Relaxed structures from a DFT study of these cases:
- a 2-atom W cluster on α-cristobalite SiO2(101) with 4.9 NH2 per nm²
- a single W adatom on α-cristobalite SiO2(101) with 4.9 NH2 per nm²
- a 3-atom W cluster on α-cristobalite SiO2(101) with 4.9 NH2 per nm²
- a 4-atom W cluster on α-cristobalite SiO2(101) with 4.9 NH2 per nm²
- a 5-atom W cluster on α-cristobalite SiO2(101) with 4.9 NH2 per nm²
- a 6-atom W cluster on α-cristobalite SiO2(101) with 4.9 NH2 per nm²

They can include metastable forms and reference structures, such as a clean host or a free molecule. Learned potentials proposed many of the starting structures, and made any amorphous part.

A slab (H24N8O56Si32W4), relaxed in r2SCAN+rVV10 with the first 40 atoms held:
124
Lattice="12.8567 0 0 -2.0524 12.6918 0 0 0 27.6" pbc="T T F"
H 7.08 2.814 2
H 3.353 5.987 2
H -0.375 9.16 2
H 8.755 12.333 2
H 1.73 0.184 2.474
H 10.859 3.357 2.474
H 7.132 6.53 2.474
H 3.405 9.703 2.474
O 5.86 1.102 3.332
O 2.133 4.275 3.332
O 11.262 7.448 3.332
O 7.535 10.621 3.332
Si 6.589 2.542 3.355
Si 2.862 5.715 3.355
Si -0.866 8.888 3.355
Si 8.264 12.061 3.355
Si 2.254 0.294 3.843
O 9.267 0.518 3.774
Si 11.383 3.467 3.843
O 5.539 3.691 3.774
Si 7.656 6.64 3.843
O 1.812 6.864 3.774
Si 3.929 9.813 3.843
O 10.941 10.037 3.774
O 0 2.816 3.898
O 9.129 5.989 3.898
O 5.402 9.162 3.898
O 1.675 12.335 3.898
Si 5.232 0.017 4.345
O 2.383 1.84 4.29
Si 1.505 3.19 4.345
O 11.512 5.013 4.29
Si 10.634 6.363 4.345
O 7.785 8.186 4.29
Si 6.907 9.536 4.345
O 4.058 11.359 4.29
O 7.806 2.578 4.414
O 4.078 5.75 4.414
O 0.351 8.923 4.414
O 9.48 12.096 4.414
Si 9.101 1.714 4.845
Si 5.373 4.893 4.843
Si 1.656 8.068 4.848
O 10.402 2.676 4.868
O 6.683 5.841 4.868
O 2.954 9.025 4.864
Si 10.78 11.24 4.851
O -0.774 12.195 4.863
O 5.3 0.671 5.815
O 1.545 3.821 5.832
O 6.952 10.214 5.801
O 10.579 6.948 5.859
O 8.906 1.083 6.318
O 5.129 4.323 6.331
O 1.511 7.49 6.349
O 10.617 10.666 6.355
Si 4.762 0.399 7.306
O 0.229 2.142 7.343
Si 1.026 3.543 7.332
O 5.792 8.456 7.327
Si 6.443 9.932 7.298
O 1.956 11.664 7.312
Si 10.172 6.752 7.413
O 9.454 5.319 7.619
O 3.719 1.562 7.701
O 7.298 3.781 7.696
O 5.351 11.042 7.716
O 11.039 0.58 7.836
Si 9.556 1.208 7.79
Si 5.818 4.434 7.785
O 0.006 4.715 7.779
Si 2.183 7.67 7.814
Si -1.583 10.839 7.828
O 3.667 7.047 7.878
O 9.14 7.907 7.883
O -0.121 10.171 7.894
O 9.691 2.77 8.198
Si 8.749 4.073 8.35
O 5.992 5.965 8.279
O 11.524 6.886 8.287
O 2.265 9.215 8.268
O 7.713 10.065 8.287
O -1.449 12.391 8.266
O 5.988 0.433 8.357
Si 12.519 1.014 8.356
O 2.254 3.576 8.381
Si 5.186 7.37 8.367
Si 1.387 10.573 8.361
O 8.599 0.445 8.847
Si 3.556 2.717 8.829
O 4.897 3.634 8.847
Si -0.103 5.976 8.78
O 1.244 6.856 8.849
Si 8.961 9.197 8.836
Si 5.202 12.223 8.825
O 10.297 10.095 8.886
N 5.413 7.993 9.932
N 1.556 11.213 9.929
N 12.586 1.597 9.961
N 8.6 4.298 10.059
H 5.101 8.933 10.15
H 1.335 12.193 10.08
H 11.903 2.287 10.26
N 3.306 2.058 10.374
H 7.959 5.024 10.385
N -0.38 5.341 10.383
N 4.96 11.559 10.37
H 7.605 8.418 10.518
N 8.559 8.806 10.495
H 8.383 3.443 10.562
H 0.116 4.467 10.56
H 3.992 11.396 10.625
H 12.662 0.898 10.688
H 2.356 2.042 10.72
H 5.341 7.39 10.74
H 1.246 10.66 10.715
H 8.507 9.673 11.04
H 3.963 2.25 11.113
H -0.116 5.991 11.128
H 5.48 11.929 11.15
W 10.372 5.244 11.152
W 9.543 7.275 11.801
W 10.214 4.824 13.401
W 8.358 6.086 13.363

A slab (H24N8O56Si32W4), relaxed in r2SCAN+rVV10 with the first 40 atoms held:
124
Lattice="12.8567 0 0 -2.0524 12.6918 0 0 0 27.6" pbc="T T F"
H 7.08 2.814 2
H 3.353 5.987 2
H -0.375 9.16 2
H 8.755 12.333 2
H 1.73 0.184 2.474
H 10.859 3.357 2.474
H 7.132 6.53 2.474
H 3.405 9.703 2.474
O 5.86 1.102 3.332
O 2.133 4.275 3.332
O 11.262 7.448 3.332
O 7.535 10.621 3.332
Si 6.589 2.542 3.355
Si 2.862 5.715 3.355
Si -0.866 8.888 3.355
Si 8.264 12.061 3.355
Si 2.254 0.294 3.843
O 9.267 0.518 3.774
Si 11.383 3.467 3.843
O 5.539 3.691 3.774
Si 7.656 6.64 3.843
O 1.812 6.864 3.774
Si 3.929 9.813 3.843
O 10.941 10.037 3.774
O 0 2.816 3.898
O 9.129 5.989 3.898
O 5.402 9.162 3.898
O 1.675 12.335 3.898
Si 5.232 0.017 4.345
O 2.383 1.84 4.29
Si 1.505 3.19 4.345
O 11.512 5.013 4.29
Si 10.634 6.363 4.345
O 7.785 8.186 4.29
Si 6.907 9.536 4.345
O 4.058 11.359 4.29
O 7.806 2.578 4.414
O 4.078 5.75 4.414
O 0.351 8.923 4.414
O 9.48 12.096 4.414
Si 9.104 1.722 4.84
Si 5.378 4.893 4.841
Si 1.65 8.064 4.848
O 10.409 2.674 4.866
O 6.68 5.849 4.864
O 2.951 9.023 4.865
Si 10.78 11.237 4.855
O -0.774 12.194 4.865
O 5.235 0.653 5.83
O 1.534 3.824 5.831
O 10.696 6.995 5.827
O 6.891 10.152 5.846
O 8.898 1.136 6.327
O 5.192 4.276 6.316
O 1.465 7.466 6.335
O 10.601 10.663 6.354
Si 4.718 0.348 7.323
O 0.301 2.059 7.315
Si 0.988 3.518 7.315
O 9.412 5.254 7.293
Si 10.122 6.707 7.303
O 1.949 11.595 7.348
O 5.605 8.443 7.373
Si 6.38 9.856 7.352
O 9.059 7.855 7.68
O 11.046 0.605 7.792
Si 9.576 1.258 7.787
O 3.652 1.466 7.803
O 7.312 3.791 7.839
Si 5.83 4.428 7.794
O -0.083 4.64 7.759
Si 2.077 7.574 7.828
O 3.549 6.923 7.911
O -0.16 10.134 7.912
Si -1.646 10.764 7.852
O 5.338 10.995 7.851
O 9.714 2.807 8.249
O 5.97 5.974 8.218
O 5.976 0.43 8.334
Si 8.813 4.146 8.313
O 2.205 9.117 8.303
Si 12.524 0.984 8.35
O 2.207 3.592 8.375
O 11.328 6.755 8.383
Si 5.061 7.301 8.389
O 7.628 9.895 8.373
Si 1.356 10.491 8.377
O -1.528 12.302 8.354
O 8.639 0.432 8.803
Si 3.496 2.724 8.809
O 4.823 3.64 8.779
Si -0.253 5.857 8.817
O 1.077 6.782 8.821
Si 8.911 9.01 8.82
O 10.244 9.936 8.85
Si 5.216 12.287 8.816
N 12.575 1.653 9.921
N 8.936 4.766 9.95
H 8.69 5.758 10.035
N 5.254 7.787 10.008
N 1.558 11.091 9.963
H 12.01 2.483 10.066
H 1.151 11.987 10.195
H 9.904 4.678 10.284
N 8.685 8.299 10.345
N -0.611 5.193 10.353
H 4.686 8.537 10.373
N 3.271 2.308 10.465
N 4.911 11.969 10.501
H 7.729 8.114 10.628
H 12.404 1.017 10.69
H 5.325 7.035 10.692
H 1.41 10.454 10.733
H 4.007 11.525 10.674
H 2.313 2.277 10.798
H 0.094 4.586 10.753
H 3.797 1.514 10.854
H 5.636 11.473 11.014
H -0.9 5.849 11.068
H 9.24 8.603 11.129
W 7.531 3.659 11.399
W 6.683 1.399 11.538
W 5.119 3.375 11.703
W 6.428 2.787 13.465

A slab (H24N8O56Si32W4), relaxed in r2SCAN+rVV10 with the first 40 atoms held:
124
Lattice="12.8567 0 0 -2.0524 12.6918 0 0 0 27.6" pbc="T T F"
H 7.08 2.814 2
H 3.353 5.987 2
H -0.375 9.16 2
H 8.755 12.333 2
H 1.73 0.184 2.474
H 10.859 3.357 2.474
H 7.132 6.53 2.474
H 3.405 9.703 2.474
O 5.86 1.102 3.332
O 2.133 4.275 3.332
O 11.262 7.448 3.332
O 7.535 10.621 3.332
Si 6.589 2.542 3.355
Si 2.862 5.715 3.355
Si -0.866 8.888 3.355
Si 8.264 12.061 3.355
Si 2.254 0.294 3.843
O 9.267 0.518 3.774
Si 11.383 3.467 3.843
O 5.539 3.691 3.774
Si 7.656 6.64 3.843
O 1.812 6.864 3.774
Si 3.929 9.813 3.843
O 10.941 10.037 3.774
O 0 2.816 3.898
O 9.129 5.989 3.898
O 5.402 9.162 3.898
O 1.675 12.335 3.898
Si 5.232 0.017 4.345
O 2.383 1.84 4.29
Si 1.505 3.19 4.345
O 11.512 5.013 4.29
Si 10.634 6.363 4.345
O 7.785 8.186 4.29
Si 6.907 9.536 4.345
O 4.058 11.359 4.29
O 7.806 2.578 4.414
O 4.078 5.75 4.414
O 0.351 8.923 4.414
O 9.48 12.096 4.414
Si 5.37 4.897 4.837
Si 1.652 8.066 4.813
Si 10.779 11.239 4.844
Si 9.111 1.722 4.858
O 10.411 2.678 4.865
O 6.679 5.844 4.868
O 2.947 9.029 4.857
O -0.772 12.192 4.866
O 1.503 3.854 5.819
O 10.729 6.986 5.836
O 6.952 10.131 5.848
O 5.195 0.546 5.884
O 1.481 7.354 6.228
O 5.121 4.319 6.324
O 10.572 10.657 6.331
O 8.978 1.17 6.375
Si 6.418 9.888 7.348
Si 4.75 0.392 7.429
Si 1.067 3.711 7.365
O 9.493 5.303 7.362
Si 10.244 6.74 7.362
O 5.641 8.474 7.421
O 0.418 2.237 7.533
O 7.357 3.833 7.586
Si 5.888 4.46 7.736
Si 2.112 7.646 7.668
O 9.144 7.894 7.702
O 5.405 11.081 7.733
O 3.727 1.582 7.824
O 3.559 6.928 7.787
O -0.18 10.147 7.848
Si -1.65 10.818 7.807
O 1.909 11.73 7.768
Si 9.598 1.325 7.869
O 0.094 4.864 7.873
O 2.365 9.238 7.864
O 11.109 0.771 7.958
O 5.986 6.002 8.227
O -1.486 12.366 8.238
O 2.438 3.809 8.264
Si 8.764 4.227 8.304
Si 5.025 7.294 8.339
O 6.052 0.514 8.387
Si 12.632 1.076 8.45
O 9.622 2.859 8.39
O 7.629 9.922 8.423
Si 1.328 10.36 8.38
O 11.37 6.83 8.489
O 0.958 7.214 8.682
Si 3.64 2.862 8.787
O 5.054 3.625 8.842
Si 8.95 9.052 8.807
O 10.223 10.063 8.845
Si 5.248 12.269 8.822
O 8.659 0.457 8.863
Si -0.219 5.929 9.144
N 8.542 4.874 9.869
H 8.071 5.768 9.934
H 11.479 3.858 10.044
N 5.037 7.785 10.035
N -0.025 1.56 10.068
H 4.783 8.771 10.135
N 1.259 10.156 10.106
H 0.132 2.527 10.338
N 11.547 4.848 10.26
N 8.655 8.32 10.332
N 4.876 11.588 10.348
H 10.592 5.181 10.383
H 5.989 7.688 10.402
N 3.194 2.645 10.453
H 2.404 2.032 10.641
H 8.22 4.262 10.605
H 9.406 7.709 10.64
H 2.119 10.331 10.619
H 0.492 10.603 10.596
W 2.366 4.87 10.685
H 12.457 1.028 10.838
W 1.36 7.62 10.797
H 5.641 11.182 10.87
H 4.325 12.154 10.977
H 3.931 2.476 11.126
H 8.456 8.955 11.095
W 3.406 6.825 11.375
W 0.345 5.595 11.5

A slab (H24N8O56Si32W4), relaxed in r2SCAN+rVV10 with the first 40 atoms held:
124
Lattice="12.8567 0 0 -2.0524 12.6918 0 0 0 27.6" pbc="T T F"
H 7.08 2.814 2
H 3.353 5.987 2
H -0.375 9.16 2
H 8.755 12.333 2
H 1.73 0.184 2.474
H 10.859 3.357 2.474
H 7.132 6.53 2.474
H 3.405 9.703 2.474
O 5.86 1.102 3.332
O 2.133 4.275 3.332
O 11.262 7.448 3.332
O 7.535 10.621 3.332
Si 6.589 2.542 3.355
Si 2.862 5.715 3.355
Si -0.866 8.888 3.355
Si 8.264 12.061 3.355
Si 2.254 0.294 3.843
O 9.267 0.518 3.774
Si 11.383 3.467 3.843
O 5.539 3.691 3.774
Si 7.656 6.64 3.843
O 1.812 6.864 3.774
Si 3.929 9.813 3.843
O 10.941 10.037 3.774
O 0 2.816 3.898
O 9.129 5.989 3.898
O 5.402 9.162 3.898
O 1.675 12.335 3.898
Si 5.232 0.017 4.345
O 2.383 1.84 4.29
Si 1.505 3.19 4.345
O 11.512 5.013 4.29
Si 10.634 6.363 4.345
O 7.785 8.186 4.29
Si 6.907 9.536 4.345
O 4.058 11.359 4.29
O 7.806 2.578 4.414
O 4.078 5.75 4.414
O 0.351 8.923 4.414
O 9.48 12.096 4.414
Si 9.104 1.72 4.848
Si 1.648 8.068 4.843
Si 10.779 11.238 4.846
O 10.408 2.672 4.864
Si 5.378 4.892 4.857
O 6.68 5.849 4.865
O 2.954 9.019 4.865
O -0.773 12.191 4.866
O 5.3 0.658 5.823
O 1.488 3.796 5.847
O 10.686 7.003 5.821
O 6.916 10.161 5.836
O 8.892 1.132 6.333
O 1.419 7.504 6.333
O 10.588 10.637 6.334
O 5.208 4.328 6.364
O 1.848 11.668 7.246
Si 4.665 0.408 7.277
Si 0.92 3.554 7.344
O 9.395 5.242 7.271
Si 10.09 6.698 7.282
O 5.556 8.471 7.32
Si 6.317 9.893 7.306
O 0.128 2.145 7.389
O 3.626 1.589 7.613
O 8.985 7.838 7.618
O 5.298 11.067 7.728
Si 9.471 1.292 7.836
O -0.079 4.749 7.77
Si 2.011 7.657 7.828
Si -1.698 10.803 7.837
Si 5.748 4.48 7.885
O 3.472 6.982 7.9
O 10.929 0.618 7.95
O 7.236 3.876 8.045
O -0.213 10.184 7.971
O 2.192 9.222 8.244
O 9.612 2.841 8.268
Si 1.315 10.572 8.308
O -1.596 12.346 8.271
O 5.828 0.413 8.404
Si 12.438 1.014 8.42
O 2.148 3.573 8.396
Si 8.78 4.229 8.383
O 5.828 6.026 8.354
O 11.261 6.81 8.386
Si 4.965 7.393 8.383
O 7.534 9.917 8.382
Si 8.821 9.01 8.707
O 8.44 0.535 8.827
Si 3.448 2.696 8.797
Si -0.293 5.949 8.849
O 1.006 6.919 8.836
O 10.155 9.939 8.789
Si 5.095 12.256 8.812
O 4.761 3.647 8.863
N 8.93 4.981 9.912
N 5.084 8.074 9.942
N 1.505 11.24 9.923
N -0.214 1.532 10.023
H 1.406 12.263 9.961
H 4.575 8.938 10.096
N 3.237 1.897 10.286
H 9.885 5.025 10.267
H 8.793 7.318 10.316
N 8.704 8.339 10.306
H 2.451 11.035 10.264
N 4.778 11.554 10.343
H 12.095 2.315 10.355
N -0.652 5.316 10.389
H 2.277 1.72 10.569
H 8.324 4.64 10.646
H 12.667 0.791 10.726
H 4.919 7.457 10.726
H 5.54 11.016 10.738
H 0.036 4.679 10.774
H 7.838 8.565 10.786
H 3.791 2.173 11.081
H -0.817 6.058 11.078
H 4.457 12.195 11.059
W 10.531 9.336 11.374
W -0.026 10.453 11.444
W -0.681 8.739 12.937
W 11.068 10.989 12.95

A slab (H24N8O56Si32W4), relaxed in r2SCAN+rVV10 with the first 40 atoms held:
124
Lattice="12.8567 0 0 -2.0524 12.6918 0 0 0 27.6" pbc="T T F"
H 7.08 2.814 2
H 3.353 5.987 2
H -0.375 9.16 2
H 8.755 12.333 2
H 1.73 0.184 2.474
H 10.859 3.357 2.474
H 7.132 6.53 2.474
H 3.405 9.703 2.474
O 5.86 1.102 3.332
O 2.133 4.275 3.332
O 11.262 7.448 3.332
O 7.535 10.621 3.332
Si 6.589 2.542 3.355
Si 2.862 5.715 3.355
Si -0.866 8.888 3.355
Si 8.264 12.061 3.355
Si 2.254 0.294 3.843
O 9.267 0.518 3.774
Si 11.383 3.467 3.843
O 5.539 3.691 3.774
Si 7.656 6.64 3.843
O 1.812 6.864 3.774
Si 3.929 9.813 3.843
O 10.941 10.037 3.774
O 0 2.816 3.898
O 9.129 5.989 3.898
O 5.402 9.162 3.898
O 1.675 12.335 3.898
Si 5.232 0.017 4.345
O 2.383 1.84 4.29
Si 1.505 3.19 4.345
O 11.512 5.013 4.29
Si 10.634 6.363 4.345
O 7.785 8.186 4.29
Si 6.907 9.536 4.345
O 4.058 11.359 4.29
O 7.806 2.578 4.414
O 4.078 5.75 4.414
O 0.351 8.923 4.414
O 9.48 12.096 4.414
Si 9.104 1.722 4.848
Si 1.651 8.065 4.849
Si 10.782 11.242 4.849
O 10.408 2.673 4.867
Si 5.372 4.89 4.852
O 6.68 5.842 4.865
O 2.953 9.022 4.866
O -0.772 12.195 4.863
O 5.234 0.629 5.849
O 1.516 3.861 5.798
O 10.647 6.977 5.842
O 7.006 10.155 5.826
O 8.89 1.154 6.345
O 5.137 4.309 6.338
O 1.459 7.497 6.35
O 10.61 10.678 6.352
Si 4.646 0.443 7.343
O 0.181 2.222 7.348
Si 0.944 3.651 7.284
Si 10.061 6.734 7.325
O 5.618 8.447 7.258
Si 6.352 9.883 7.265
O 9.282 5.319 7.365
O 1.781 11.732 7.396
O 5.289 11.074 7.526
O -0.094 4.841 7.623
O 3.683 1.658 7.749
O 9.043 7.936 7.704
Si 9.478 1.302 7.845
Si 5.732 4.472 7.835
O 10.963 0.686 7.925
O 7.199 3.799 7.887
Si 2.016 7.67 7.857
Si -1.722 10.88 7.869
O 3.489 7.032 8.009
O -0.261 10.215 8.073
O 5.901 6.037 8.224
O 9.559 2.841 8.334
O 2.184 3.749 8.295
Si 5.027 7.395 8.346
O 2.142 9.235 8.267
O -1.585 12.433 8.295
O 5.874 0.367 8.413
Si 12.466 1.117 8.383
Si 8.688 4.206 8.385
O 11.244 6.783 8.425
O 7.489 9.945 8.42
Si 1.277 10.59 8.416
Si 5.151 12.185 8.691
O 8.496 0.447 8.82
Si -0.285 5.932 8.812
Si 8.828 9.104 8.802
O 10.085 10.125 8.838
Si 3.411 2.839 8.862
O 4.757 3.751 8.895
O 1.01 6.911 8.868
N -0.237 1.764 9.944
N 5.136 8.126 9.894
N 8.785 4.834 9.974
H 4.792 10.283 10.014
N 1.52 11.156 10.045
H 12.398 2.743 10.098
H 8.247 5.679 10.133
N 4.922 11.291 10.177
N -0.519 5.189 10.319
H 6.081 8.152 10.27
N 8.547 8.372 10.326
H 0.931 11.959 10.283
H 1.941 2.059 10.369
N 2.946 2.279 10.377
H 9.258 7.708 10.61
H 4.517 7.758 10.605
H 8.573 4.178 10.716
H 11.397 5.139 10.683
H 1.31 10.448 10.748
H 12.404 1.211 10.76
H 5.705 11.386 10.817
H 0.177 5.239 11.045
H 8.383 9 11.102
W 3.299 12.275 11.46
H 6.816 0.558 11.902
W 3.824 1.544 12.024
W 1.607 12.234 13.377
W 5.644 0.615 13.538

A slab (H24N8O56Si32W4), relaxed in PBEsol with the first 40 atoms held:
124
Lattice="12.8567 0 0 -2.0524 12.6918 0 0 0 27.6" pbc="T T F"
H 7.08 2.814 2
H 3.353 5.987 2
H -0.375 9.16 2
H 8.755 12.333 2
H 1.73 0.184 2.474
H 10.859 3.357 2.474
H 7.132 6.53 2.474
H 3.405 9.703 2.474
O 5.86 1.102 3.332
O 2.133 4.275 3.332
O 11.262 7.448 3.332
O 7.535 10.621 3.332
Si 6.589 2.542 3.355
Si 2.862 5.715 3.355
Si -0.866 8.888 3.355
Si 8.264 12.061 3.355
Si 2.254 0.294 3.843
O 9.267 0.518 3.774
Si 11.383 3.467 3.843
O 5.539 3.691 3.774
Si 7.656 6.64 3.843
O 1.812 6.864 3.774
Si 3.929 9.813 3.843
O 10.941 10.037 3.774
O 0 2.816 3.898
O 9.129 5.989 3.898
O 5.402 9.162 3.898
O 1.675 12.335 3.898
Si 5.232 0.017 4.345
O 2.383 1.84 4.29
Si 1.505 3.19 4.345
O 11.512 5.013 4.29
Si 10.634 6.363 4.345
O 7.785 8.186 4.29
Si 6.907 9.536 4.345
O 4.058 11.359 4.29
O 7.806 2.578 4.414
O 4.078 5.75 4.414
O 0.351 8.923 4.414
O 9.48 12.096 4.414
Si 1.656 8.067 4.822
Si 9.116 1.722 4.872
O 10.418 2.679 4.881
Si 5.373 4.896 4.852
O 6.686 5.845 4.884
O 2.953 9.035 4.876
Si 10.782 11.239 4.856
O -0.764 12.193 4.883
O 1.494 3.861 5.824
O 10.738 6.991 5.843
O 5.183 0.521 5.905
O 6.958 10.118 5.862
O 1.479 7.358 6.243
O 8.988 1.186 6.403
O 5.123 4.323 6.35
O 10.573 10.673 6.359
O 9.468 5.303 7.34
Si 1.057 3.715 7.377
Si 10.237 6.737 7.37
Si 6.413 9.886 7.367
Si 4.747 0.392 7.465
O 0.437 2.223 7.548
O 5.612 8.482 7.454
O 7.345 3.823 7.657
Si 2.1 7.646 7.698
O 9.135 7.902 7.705
O 5.409 11.103 7.728
Si 5.876 4.47 7.779
O 3.545 6.913 7.811
Si -1.66 10.831 7.848
Si 9.598 1.354 7.911
O 3.723 1.593 7.85
O 0.055 4.849 7.891
O 2.362 9.242 7.917
O -0.192 10.143 7.903
O 1.898 11.74 7.856
O 11.111 0.793 8.027
O 2.438 3.842 8.268
Si 8.761 4.26 8.344
O 5.985 6.015 8.277
O -1.485 12.373 8.314
O 6.053 0.526 8.426
O 9.625 2.887 8.45
Si 5.003 7.301 8.387
Si 12.642 1.098 8.511
O 11.335 6.808 8.534
O 7.612 9.919 8.466
Si 1.315 10.357 8.45
O 0.912 7.217 8.684
Si 3.621 2.876 8.822
Si 8.942 9.044 8.835
Si 5.254 12.27 8.845
O 8.658 0.479 8.908
O 5.042 3.638 8.9
O 10.21 10.07 8.887
Si -0.234 5.911 9.182
N 8.589 4.97 9.895
H 8.207 5.922 9.926
N 0.025 1.615 10.121
N 5.003 7.793 10.087
H 11.523 3.852 10.171
H 4.735 8.789 10.185
N 1.236 10.133 10.19
N 11.554 4.863 10.343
H 0.185 2.605 10.367
H 10.569 5.17 10.425
N 8.66 8.304 10.366
N 4.907 11.54 10.363
N 3.113 2.674 10.483
H 5.964 7.698 10.461
H 2.292 2.065 10.627
H 8.169 4.405 10.633
W 2.328 4.875 10.654
H 9.454 7.741 10.689
H 2.111 10.324 10.695
H 0.468 10.615 10.668
W 1.338 7.67 10.783
H 5.703 11.085 10.813
H 12.49 1.105 10.909
H 8.426 8.953 11.121
H 4.445 12.127 11.058
H 3.825 2.484 11.19
W 3.356 6.833 11.36
W 0.354 5.656 11.535

A slab (H24N8O56Si32W4), relaxed in rev-vdW-DF2 with the first 40 atoms held:
124
Lattice="12.8567 0 0 -2.0524 12.6918 0 0 0 27.6" pbc="T T F"
H 7.08 2.814 2
H 3.353 5.987 2
H -0.375 9.16 2
H 8.755 12.333 2
H 1.73 0.184 2.474
H 10.859 3.357 2.474
H 7.132 6.53 2.474
H 3.405 9.703 2.474
O 5.86 1.102 3.332
O 2.133 4.275 3.332
O 11.262 7.448 3.332
O 7.535 10.621 3.332
Si 6.589 2.542 3.355
Si 2.862 5.715 3.355
Si -0.866 8.888 3.355
Si 8.264 12.061 3.355
Si 2.254 0.294 3.843
O 9.267 0.518 3.774
Si 11.383 3.467 3.843
O 5.539 3.691 3.774
Si 7.656 6.64 3.843
O 1.812 6.864 3.774
Si 3.929 9.813 3.843
O 10.941 10.037 3.774
O 0 2.816 3.898
O 9.129 5.989 3.898
O 5.402 9.162 3.898
O 1.675 12.335 3.898
Si 5.232 0.017 4.345
O 2.383 1.84 4.29
Si 1.505 3.19 4.345
O 11.512 5.013 4.29
Si 10.634 6.363 4.345
O 7.785 8.186 4.29
Si 6.907 9.536 4.345
O 4.058 11.359 4.29
O 7.806 2.578 4.414
O 4.078 5.75 4.414
O 0.351 8.923 4.414
O 9.48 12.096 4.414
Si 1.654 8.063 4.83
Si 9.113 1.718 4.877
O 10.418 2.679 4.892
Si 5.372 4.893 4.856
O 6.687 5.845 4.894
O 2.955 9.033 4.884
Si 10.78 11.235 4.862
O -0.764 12.193 4.893
O 1.49 3.865 5.828
O 5.205 0.561 5.893
O 10.732 6.987 5.851
O 6.955 10.138 5.86
O 1.478 7.341 6.251
O 8.973 1.149 6.398
O 5.115 4.306 6.35
O 10.564 10.639 6.355
Si 4.745 0.384 7.442
Si 1.052 3.696 7.383
O 9.49 5.275 7.37
Si 10.24 6.725 7.385
O 5.641 8.449 7.423
Si 6.412 9.878 7.365
O 0.423 2.199 7.535
O 7.361 3.778 7.619
Si 2.122 7.611 7.703
O 9.117 7.873 7.731
O 1.906 11.702 7.744
Si 5.893 4.432 7.771
O 3.569 6.872 7.825
Si -1.641 10.784 7.838
O 5.376 11.064 7.759
Si 9.61 1.296 7.9
O 3.7 1.562 7.852
O 0.049 4.822 7.924
O 2.396 9.207 7.935
O -0.172 10.083 7.871
O 11.121 0.712 7.986
O 2.431 3.812 8.284
Si 8.773 4.199 8.338
O 6.018 5.98 8.276
O -1.444 12.334 8.285
O 6.037 0.51 8.43
O 9.659 2.836 8.431
Si 5.039 7.275 8.376
Si 1.337 10.342 8.411
Si 12.65 1.044 8.482
O 11.354 6.821 8.539
O 7.617 9.923 8.463
O 0.962 7.174 8.72
Si 3.621 2.848 8.828
O 8.663 0.435 8.909
O 5.05 3.605 8.893
Si 8.937 9.034 8.851
O 10.228 10.038 8.893
Si 5.237 12.252 8.865
Si -0.231 5.907 9.203
N 8.551 4.853 9.912
H 8.059 5.747 9.97
N 0.003 1.534 10.108
N 5.043 7.787 10.076
H 11.476 3.853 10.185
H 4.782 8.783 10.168
N 1.266 10.198 10.159
H 0.111 2.516 10.383
N 11.539 4.86 10.367
H 6.004 7.698 10.45
N 8.63 8.309 10.389
N 4.866 11.569 10.402
N 3.157 2.635 10.504
H 10.57 5.191 10.473
H 8.216 4.228 10.645
H 0.497 10.687 10.627
H 2.354 2.014 10.673
H 9.388 7.7 10.711
H 2.139 10.406 10.656
W 2.362 4.868 10.762
W 1.367 7.673 10.847
H 12.492 0.98 10.879
H 5.646 11.182 10.933
H 4.308 12.147 11.031
H 8.427 8.963 11.148
H 3.896 2.443 11.182
W 3.393 6.845 11.441
W 0.351 5.653 11.579
